Relaxed structures from a DFT study of the Ru vacancy at the antiphase boundary on (110) in RuAl (Pm-3m)

They can include metastable forms and reference structures, such as a clean host or a free molecule. Learned potentials proposed many of the starting structures, and made any amorphous part.

A guest at one site (Al66Ru65), relaxed in r2SCAN:
131
Lattice="0 8.4377 0 -8.9495 0 0 -1.4916 0.5593 23.3739" pbc="T T T"
Ru -5.959 1.816 0.949
Al -7.452 3.927 0.95
Al -4.466 3.925 0.941
Ru -8.94 6.035 0.947
Ru -5.957 6.035 0.947
Ru -2.975 6.036 0.947
Al -7.451 8.145 0.95
Al -4.466 8.147 0.945
Ru -8.941 1.817 0.953
Ru -2.971 1.816 0.951
Al -1.482 3.927 0.95
Al -1.481 8.145 0.95
Al -7.454 1.824 3.068
Al -4.466 1.821 3.06
Al -1.475 1.823 3.068
Ru -8.94 3.936 3.061
Ru -5.95 3.931 3.053
Ru -2.98 3.93 3.055
Al -7.446 6.041 3.063
Al -4.464 6.043 3.062
Al -1.485 6.041 3.061
Ru -8.938 8.147 3.06
Ru -5.954 8.152 3.056
Ru -2.976 8.152 3.056
Ru -8.941 1.827 5.197
Ru -5.954 1.826 5.167
Ru -2.976 1.826 5.167
Al -7.429 3.933 5.157
Al -4.466 3.936 5.184
Al -1.501 3.933 5.158
Ru -5.953 6.049 5.17
Ru -2.975 6.049 5.171
Ru -8.941 6.051 5.159
Al -7.438 8.158 5.169
Al -4.466 8.153 5.183
Al -1.492 8.159 5.169
Al -7.456 1.823 7.273
Al -4.466 1.818 7.25
Al -1.476 1.824 7.276
Ru -5.97 3.918 7.308
Ru -2.965 3.918 7.305
Ru -8.94 3.952 7.253
Al -7.433 6.042 7.267
Al -4.466 6.039 7.266
Al -1.5 6.041 7.27
Ru -8.941 8.141 7.298
Ru -5.967 8.16 7.307
Ru -2.966 8.16 7.305
Al -7.502 3.921 9.327
Al -1.43 3.916 9.325
Al -4.464 4.002 9.329
Al -7.458 8.229 9.345
Al -4.464 8.16 9.33
Al -1.472 8.231 9.345
Ru -5.931 1.864 9.481
Ru -3.004 1.863 9.482
Ru -8.941 6.063 9.462
Ru -5.971 6.058 9.479
Ru -2.956 6.057 9.48
Ru -7.462 2.32 11.512
Ru -1.477 2.319 11.511
Ru -4.473 2.354 11.584
Ru -7.465 6.593 11.572
Ru -4.47 6.573 11.569
Ru -1.475 6.593 11.573
Al -8.946 4.432 11.704
Al -2.958 4.449 11.711
Al -5.981 4.452 11.712
Al -5.966 8.661 11.737
Al -2.974 8.663 11.736
Al -8.945 8.692 11.795
Ru -7.458 4.481 13.747
Ru -4.469 4.467 13.743
Ru -1.481 4.482 13.748
Al -8.946 2.363 13.776
Al -5.988 2.369 13.757
Al -2.948 2.369 13.753
Al -8.943 6.587 13.792
Al -5.955 6.585 13.782
Al -2.985 6.584 13.784
Ru -7.447 8.686 13.79
Ru -4.467 8.706 13.766
Ru -1.491 8.684 13.791
Ru -7.453 2.364 15.873
Ru -4.469 2.363 15.863
Ru -1.49 2.365 15.875
Al -8.944 4.472 15.876
Al -5.962 4.47 15.87
Al -2.979 4.472 15.869
Ru -7.451 6.575 15.883
Ru -4.473 6.577 15.879
Ru -1.488 6.575 15.882
Al -8.944 8.692 15.895
Al -5.957 8.693 15.891
Al -2.983 8.691 15.892
Al -8.945 2.367 17.984
Al -5.959 2.367 17.981
Al -2.982 2.366 17.982
Ru -7.453 4.475 17.993
Ru -4.471 4.476 17.989
Ru -1.489 4.475 17.993
Al -8.945 6.585 17.987
Al -5.962 6.585 17.988
Al -2.979 6.586 17.987
Ru -7.452 8.697 18
Ru -4.471 8.696 17.999
Ru -1.487 8.696 17.999
Ru -7.452 2.374 20.1
Ru -4.47 2.374 20.1
Ru -1.487 2.374 20.1
Al -8.944 4.482 20.102
Al -5.96 4.481 20.103
Al -2.978 4.482 20.101
Ru -7.452 6.592 20.102
Ru -4.471 6.592 20.1
Ru -1.486 6.592 20.099
Al -8.944 8.701 20.105
Al -5.96 8.702 20.108
Al -2.977 8.701 20.106
Al -8.944 2.374 22.211
Al -5.959 2.374 22.213
Al -2.976 2.374 22.212
Ru -7.452 4.483 22.211
Ru -4.466 4.483 22.211
Ru -1.485 4.484 22.212
Al -8.943 6.593 22.211
Al -5.959 6.593 22.212
Al -2.976 6.593 22.21
Ru -7.452 8.703 22.213
Ru -4.466 8.702 22.213
Ru -1.484 8.702 22.213

A guest at one site (Al66Ru65), relaxed in r2SCAN:
131
Lattice="0 8.4377 0 -8.9495 0 0 -1.4916 0.5593 23.3739" pbc="T T T"
Ru -5.952 1.811 0.948
Ru -2.978 1.812 0.948
Al -4.465 3.923 0.944
Ru -5.953 6.032 0.949
Ru -2.977 6.032 0.95
Al -4.466 8.141 0.936
Ru -8.94 1.818 0.953
Al -7.453 3.923 0.953
Al -1.48 3.923 0.954
Ru -8.94 6.028 0.953
Al -7.458 8.142 0.953
Al -1.474 8.142 0.952
Ru -5.948 8.142 3.044
Ru -2.98 8.142 3.044
Al -7.438 1.815 3.053
Al -4.465 1.817 3.075
Al -1.491 1.814 3.052
Ru -8.939 3.924 3.061
Ru -5.951 3.924 3.05
Ru -2.977 3.924 3.052
Al -7.44 6.034 3.057
Al -4.465 6.031 3.075
Al -1.488 6.033 3.056
Ru -8.939 8.143 3.082
Ru -8.939 1.815 5.155
Ru -5.971 1.806 5.179
Ru -2.957 1.806 5.178
Al -7.434 3.923 5.173
Al -4.465 3.921 5.164
Al -1.494 3.923 5.174
Ru -8.939 6.032 5.162
Ru -5.971 6.043 5.181
Ru -2.958 6.042 5.179
Al -7.437 8.142 5.159
Al -4.464 8.141 5.154
Al -1.492 8.141 5.158
Al -7.457 1.804 7.259
Al -4.464 1.805 7.259
Al -1.472 1.804 7.259
Ru -8.939 3.91 7.292
Ru -5.949 3.916 7.286
Ru -2.981 3.915 7.287
Al -7.458 6.022 7.264
Al -4.464 6.017 7.263
Al -1.473 6.018 7.263
Ru -5.975 8.13 7.282
Ru -2.951 8.129 7.282
Al -7.421 3.945 9.316
Al -1.506 3.943 9.318
Al -4.464 3.953 9.331
Al -7.505 8.167 9.264
Al -4.462 8.167 9.318
Al -1.425 8.166 9.271
Ru -8.937 1.839 9.481
Ru -5.966 1.811 9.463
Ru -2.959 1.81 9.465
Ru -8.939 6.023 9.475
Ru -5.974 6.065 9.471
Ru -2.953 6.063 9.471
Ru -7.452 2.37 11.572
Ru -4.473 2.359 11.556
Ru -1.492 2.371 11.575
Ru -7.452 6.586 11.572
Ru -4.472 6.579 11.569
Ru -1.49 6.586 11.574
Al -8.948 4.471 11.734
Al -5.96 4.461 11.733
Al -2.983 4.462 11.733
Al -8.947 8.682 11.723
Al -5.97 8.674 11.718
Al -2.972 8.675 11.719
Al -8.944 2.387 13.791
Al -5.962 2.384 13.788
Al -2.98 2.384 13.789
Ru -7.454 4.495 13.768
Ru -4.47 4.491 13.768
Ru -1.488 4.494 13.77
Al -8.945 6.605 13.791
Al -5.96 6.606 13.79
Al -2.981 6.605 13.791
Ru -7.455 8.713 13.763
Ru -4.47 8.713 13.756
Ru -1.486 8.712 13.763
Ru -7.454 2.376 15.886
Ru -4.472 2.375 15.885
Ru -1.488 2.375 15.887
Al -8.946 4.488 15.886
Al -5.962 4.487 15.885
Al -2.98 4.487 15.886
Ru -7.453 6.595 15.888
Ru -4.472 6.595 15.887
Ru -1.489 6.595 15.888
Al -8.944 8.706 15.883
Al -5.962 8.707 15.879
Al -2.982 8.706 15.881
Al -8.946 2.377 17.991
Al -5.962 2.377 17.992
Al -2.98 2.377 17.991
Ru -7.453 4.487 18
Ru -4.472 4.487 18
Ru -1.489 4.487 17.998
Al -8.945 6.596 17.992
Al -5.963 6.596 17.993
Al -2.98 6.596 17.992
Ru -7.453 8.706 17.997
Ru -4.472 8.706 17.997
Ru -1.489 8.707 17.996
Ru -7.455 2.379 20.104
Ru -4.469 2.379 20.104
Ru -1.487 2.379 20.104
Al -8.945 4.488 20.106
Al -5.961 4.487 20.11
Al -2.978 4.487 20.106
Ru -7.454 6.598 20.105
Ru -4.469 6.598 20.105
Ru -1.487 6.597 20.104
Al -8.945 8.706 20.104
Al -5.961 8.706 20.108
Al -2.977 8.706 20.104
Al -8.944 2.376 22.216
Al -5.959 2.374 22.21
Al -2.975 2.375 22.217
Ru -7.452 4.484 22.215
Ru -4.466 4.484 22.214
Ru -1.485 4.484 22.213
Al -8.944 6.593 22.217
Al -5.959 6.594 22.211
Al -2.975 6.593 22.217
Ru -7.456 8.703 22.213
Ru -4.463 8.703 22.213
Ru -1.484 8.703 22.215

A guest at one site (Al66Ru65), relaxed in r2SCAN:
131
Lattice="0 8.4377 0 -8.9495 0 0 -1.4916 0.5593 23.3739" pbc="T T T"
Ru -5.951 1.814 0.94
Ru -2.98 1.814 0.941
Al -7.445 3.925 0.943
Al -1.486 3.924 0.942
Ru -5.954 6.033 0.942
Ru -2.976 6.033 0.944
Al -7.446 8.143 0.945
Al -1.486 8.144 0.944
Ru -8.94 1.815 0.974
Al -4.466 3.927 0.956
Ru -8.94 6.033 0.954
Al -4.466 8.14 0.958
Al -4.466 6.036 3.048
Al -7.44 1.816 3.056
Al -4.465 1.817 3.054
Al -1.49 1.816 3.055
Ru -8.938 3.922 3.055
Ru -5.969 3.919 3.059
Ru -2.96 3.919 3.059
Al -7.437 6.036 3.065
Al -1.491 6.035 3.066
Ru -8.939 8.147 3.057
Ru -5.97 8.152 3.062
Ru -2.96 8.151 3.062
Ru -5.975 1.818 5.165
Ru -2.952 1.819 5.163
Al -7.439 3.939 5.162
Al -4.465 3.92 5.164
Al -1.49 3.939 5.161
Ru -8.939 6.038 5.167
Ru -5.938 6.038 5.161
Ru -2.991 6.038 5.161
Al -7.446 8.136 5.168
Al -1.484 8.135 5.167
Al -4.465 8.15 5.165
Al -7.436 6.03 7.247
Al -1.496 6.029 7.247
Al -7.447 1.806 7.256
Al -4.465 1.808 7.263
Al -1.484 1.806 7.256
Ru -8.94 3.915 7.27
Ru -5.969 3.913 7.276
Ru -2.962 3.913 7.276
Al -4.466 6.027 7.265
Ru -8.94 8.149 7.277
Ru -5.967 8.145 7.276
Ru -2.964 8.145 7.276
Al -7.446 3.942 9.318
Al -4.464 3.946 9.307
Al -1.483 3.941 9.32
Al -7.448 8.163 9.318
Al -4.464 8.162 9.307
Al -1.48 8.162 9.319
Ru -8.939 1.824 9.458
Ru -5.952 1.824 9.48
Ru -2.975 1.823 9.48
Ru -8.939 6.026 9.468
Ru -5.957 6.04 9.478
Ru -2.971 6.039 9.477
Ru -7.455 2.359 11.568
Ru -4.471 2.359 11.575
Ru -1.486 2.359 11.57
Ru -7.459 6.584 11.568
Ru -4.473 6.579 11.572
Ru -1.487 6.584 11.568
Al -8.947 4.458 11.718
Al -5.963 4.456 11.728
Al -2.979 4.456 11.728
Al -8.947 8.68 11.731
Al -5.963 8.673 11.731
Al -2.979 8.674 11.731
Al -8.944 2.384 13.791
Al -5.963 2.383 13.791
Al -2.977 2.383 13.792
Ru -7.454 4.492 13.762
Ru -4.47 4.491 13.765
Ru -1.485 4.493 13.764
Al -8.945 6.603 13.791
Al -5.962 6.602 13.791
Al -2.978 6.602 13.792
Ru -7.453 8.71 13.768
Ru -4.47 8.709 13.767
Ru -1.487 8.71 13.769
Ru -7.454 2.374 15.888
Ru -4.471 2.374 15.887
Ru -1.487 2.374 15.887
Al -8.945 4.486 15.883
Al -5.963 4.485 15.884
Al -2.979 4.485 15.883
Ru -7.453 6.592 15.888
Ru -4.472 6.592 15.888
Ru -1.488 6.592 15.888
Al -8.945 8.704 15.886
Al -5.962 8.705 15.886
Al -2.98 8.704 15.886
Al -8.945 2.376 17.991
Al -5.962 2.376 17.993
Al -2.979 2.376 17.991
Ru -7.455 4.486 17.999
Ru -4.47 4.487 17.999
Ru -1.488 4.487 17.998
Al -8.946 6.595 17.992
Al -5.962 6.594 17.995
Al -2.978 6.595 17.992
Ru -7.455 8.704 18
Ru -4.471 8.704 18
Ru -1.488 8.705 17.999
Ru -7.457 2.379 20.104
Ru -4.466 2.379 20.104
Ru -1.487 2.379 20.105
Al -8.946 4.488 20.108
Al -5.96 4.486 20.105
Al -2.976 4.488 20.109
Ru -7.454 6.598 20.106
Ru -4.469 6.598 20.105
Ru -1.487 6.598 20.103
Al -8.946 8.706 20.11
Al -5.961 8.707 20.106
Al -2.976 8.706 20.11
Al -8.951 2.376 22.219
Al -5.959 2.375 22.205
Al -2.968 2.376 22.219
Ru -7.448 4.484 22.213
Ru -4.47 4.484 22.214
Ru -1.484 4.489 22.215
Al -8.947 6.594 22.219
Al -5.959 6.595 22.212
Al -2.972 6.594 22.219
Ru -7.449 8.705 22.215
Ru -4.47 8.705 22.215
Ru -1.485 8.699 22.217

A guest at one site (Al66Ru65), relaxed in r2SCAN:
131
Lattice="0 8.4377 0 -8.9495 0 0 -1.4916 0.5593 23.3739" pbc="T T T"
Ru -5.966 1.811 0.947
Ru -2.962 1.811 0.946
Al -7.453 3.924 0.946
Al -4.466 3.921 0.943
Al -1.48 3.926 0.943
Ru -8.94 6.031 0.948
Ru -5.945 6.029 0.947
Ru -2.987 6.029 0.947
Al -7.449 8.136 0.945
Al -4.466 8.141 0.943
Al -1.484 8.132 0.943
Ru -5.969 3.916 3.041
Ru -2.96 3.915 3.04
Ru -8.94 8.141 3.05
Ru -5.97 8.15 3.042
Ru -2.959 8.15 3.041
Al -7.447 1.815 3.052
Al -4.465 1.814 3.064
Al -1.483 1.816 3.054
Ru -8.94 3.924 3.052
Al -7.437 6.033 3.053
Al -4.465 6.034 3.064
Al -1.494 6.032 3.053
Ru -8.94 1.818 5.135
Ru -5.952 1.818 5.165
Ru -2.978 1.818 5.166
Al -7.445 3.926 5.165
Al -4.465 3.927 5.151
Al -1.487 3.926 5.166
Ru -8.939 6.039 5.157
Ru -5.953 6.037 5.164
Ru -2.977 6.037 5.164
Al -7.445 8.145 5.166
Al -4.466 8.142 5.152
Al -1.486 8.144 5.167
Al -7.458 1.808 7.251
Al -4.467 1.808 7.263
Al -1.476 1.809 7.251
Ru -8.941 3.922 7.276
Ru -5.956 3.919 7.279
Ru -2.977 3.919 7.279
Al -7.454 6.028 7.251
Al -4.467 6.028 7.259
Al -1.478 6.028 7.251
Ru -8.941 8.136 7.278
Ru -5.956 8.139 7.28
Ru -2.977 8.139 7.279
Al -7.449 3.954 9.314
Al -4.465 3.953 9.318
Al -1.482 3.954 9.314
Al -7.449 8.173 9.314
Al -4.465 8.173 9.319
Al -1.481 8.173 9.314
Ru -8.942 1.833 9.476
Ru -5.958 1.832 9.476
Ru -2.973 1.83 9.476
Ru -2.972 6.048 9.476
Ru -8.94 6.051 9.477
Ru -5.955 6.051 9.476
Ru -7.453 2.363 11.575
Ru -4.472 2.362 11.573
Ru -1.487 2.361 11.575
Ru -7.454 6.581 11.576
Ru -4.472 6.581 11.573
Ru -1.486 6.581 11.574
Al -8.945 4.458 11.73
Al -5.962 4.458 11.732
Al -2.978 4.458 11.73
Al -8.944 8.677 11.732
Al -5.962 8.678 11.732
Al -2.979 8.677 11.731
Al -8.944 2.382 13.792
Al -5.96 2.382 13.795
Al -2.977 2.382 13.792
Ru -7.452 4.491 13.769
Ru -4.468 4.491 13.768
Ru -1.486 4.491 13.768
Al -8.943 6.601 13.793
Al -5.96 6.601 13.795
Al -2.978 6.601 13.791
Ru -7.452 8.708 13.769
Ru -4.468 8.709 13.769
Ru -1.486 8.708 13.768
Ru -7.457 2.374 15.89
Ru -4.466 2.373 15.889
Ru -1.487 2.374 15.891
Al -8.946 4.486 15.888
Al -5.961 4.484 15.885
Al -2.977 4.485 15.888
Ru -7.454 6.592 15.891
Ru -4.469 6.592 15.89
Ru -1.487 6.592 15.888
Al -8.946 8.704 15.888
Al -5.961 8.705 15.885
Al -2.977 8.704 15.888
Al -8.953 2.374 17.999
Al -5.961 2.375 17.986
Al -2.971 2.374 17.999
Ru -7.451 4.484 18.001
Ru -4.474 4.484 18.002
Ru -1.487 4.489 18.002
Al -8.949 6.593 17.999
Al -5.961 6.593 17.993
Al -2.975 6.594 17.998
Ru -7.451 8.704 18.001
Ru -4.474 8.704 18.001
Ru -1.487 8.699 18.001
Ru -7.449 2.378 20.098
Ru -4.475 2.377 20.098
Ru -1.486 2.378 20.129
Al -8.941 4.486 20.104
Al -5.961 4.488 20.119
Al -2.981 4.486 20.104
Ru -7.451 6.597 20.101
Ru -4.472 6.596 20.102
Ru -1.487 6.597 20.108
Al -8.941 8.705 20.104
Al -5.961 8.702 20.118
Al -2.98 8.706 20.104
Al -8.937 2.374 22.215
Al -5.959 2.374 22.206
Al -2.983 2.375 22.213
Ru -7.465 4.476 22.221
Ru -4.455 4.477 22.22
Ru -1.484 4.482 22.212
Al -8.932 6.593 22.218
Al -5.96 6.593 22.206
Al -2.986 6.592 22.218
Ru -7.465 8.709 22.22
Ru -4.455 8.708 22.22
Ru -1.485 8.703 22.213

A guest at one site (Al66Ru65), relaxed in r2SCAN:
131
Lattice="0 8.4377 0 -8.9495 0 0 -1.4916 0.5593 23.3739" pbc="T T T"
Ru -8.927 1.804 0.937
Ru -5.957 1.813 0.946
Ru -2.986 1.805 0.937
Al -7.46 3.922 0.94
Al -4.456 3.922 0.94
Ru -8.926 6.038 0.936
Ru -5.957 6.03 0.947
Ru -2.988 6.038 0.937
Al -7.452 8.142 0.939
Al -4.463 8.142 0.938
Al -1.483 8.141 0.95
Al -1.482 3.923 0.951
Al -1.482 1.816 3.045
Ru -5.956 3.922 3.049
Al -1.482 6.03 3.044
Ru -5.956 8.14 3.024
Al -7.451 1.814 3.059
Al -4.463 1.813 3.059
Ru -8.942 3.922 3.055
Ru -2.97 3.922 3.054
Al -7.452 6.031 3.06
Al -4.461 6.032 3.061
Ru -8.943 8.141 3.056
Ru -2.968 8.141 3.055
Ru -8.942 1.814 5.159
Ru -5.957 1.818 5.158
Ru -2.971 1.815 5.159
Al -7.445 3.922 5.16
Al -4.469 3.923 5.16
Al -1.483 3.921 5.165
Ru -8.943 6.035 5.159
Ru -5.957 6.031 5.158
Ru -2.969 6.034 5.16
Al -7.441 8.14 5.157
Al -4.472 8.141 5.157
Al -1.483 8.141 5.169
Al -7.449 1.805 7.254
Al -4.466 1.805 7.254
Al -1.484 1.804 7.258
Ru -8.941 3.915 7.28
Ru -5.958 3.915 7.283
Ru -2.975 3.916 7.281
Al -7.448 6.023 7.254
Al -4.467 6.023 7.254
Al -1.484 6.025 7.259
Ru -8.938 8.135 7.28
Ru -5.957 8.135 7.278
Ru -2.977 8.135 7.281
Al -7.449 3.947 9.319
Al -4.464 3.949 9.319
Al -1.482 3.948 9.317
Al -7.447 8.166 9.318
Al -4.466 8.167 9.318
Al -1.482 8.167 9.316
Ru -8.939 1.824 9.475
Ru -5.958 1.825 9.475
Ru -2.972 1.827 9.477
Ru -8.939 6.043 9.476
Ru -5.958 6.043 9.477
Ru -2.973 6.046 9.477
Ru -7.452 2.366 11.573
Ru -4.471 2.366 11.574
Ru -1.488 2.364 11.573
Ru -7.452 6.584 11.575
Ru -4.471 6.586 11.574
Ru -1.488 6.583 11.573
Al -8.946 4.461 11.731
Al -5.961 4.462 11.731
Al -2.979 4.461 11.733
Al -8.945 8.68 11.732
Al -5.963 8.681 11.732
Al -2.979 8.68 11.734
Al -8.943 2.386 13.796
Al -5.962 2.386 13.796
Al -2.977 2.385 13.791
Ru -7.453 4.494 13.766
Ru -4.47 4.494 13.77
Ru -1.486 4.494 13.769
Al -8.944 6.604 13.796
Al -5.962 6.605 13.796
Al -2.977 6.606 13.792
Ru -7.453 8.712 13.772
Ru -4.472 8.712 13.769
Ru -1.483 8.712 13.769
Ru -7.454 2.379 15.892
Ru -4.467 2.375 15.89
Ru -1.491 2.375 15.89
Al -8.941 4.487 15.89
Al -5.966 4.487 15.89
Al -2.978 4.488 15.885
Ru -7.453 6.591 15.892
Ru -4.468 6.596 15.891
Ru -1.49 6.595 15.891
Al -8.938 8.706 15.893
Al -5.969 8.707 15.892
Al -2.978 8.706 15.881
Al -8.949 2.377 17.989
Al -5.958 2.378 17.99
Al -2.979 2.379 18.006
Ru -7.454 4.487 18
Ru -4.468 4.487 17.995
Ru -1.49 4.487 17.996
Al -8.948 6.596 17.991
Al -5.96 6.596 17.991
Al -2.979 6.594 18.005
Ru -7.454 8.707 18.026
Ru -4.467 8.706 17.994
Ru -1.492 8.706 17.995
Ru -7.453 2.38 20.103
Ru -4.485 2.371 20.113
Ru -1.473 2.372 20.113
Al -8.955 4.488 20.11
Al -5.95 4.488 20.11
Al -2.978 4.486 20.099
Ru -7.453 6.597 20.104
Ru -4.483 6.605 20.113
Ru -1.475 6.605 20.113
Al -8.947 8.705 20.111
Al -5.959 8.705 20.111
Al -2.978 8.706 20.1
Al -8.94 2.379 22.211
Al -5.962 2.379 22.213
Al -2.976 2.375 22.211
Ru -7.451 4.484 22.212
Ru -4.456 4.485 22.212
Ru -1.496 4.484 22.211
Al -8.94 6.589 22.21
Al -5.962 6.59 22.212
Al -2.976 6.594 22.212
Ru -4.478 8.704 22.212
Ru -1.474 8.703 22.212
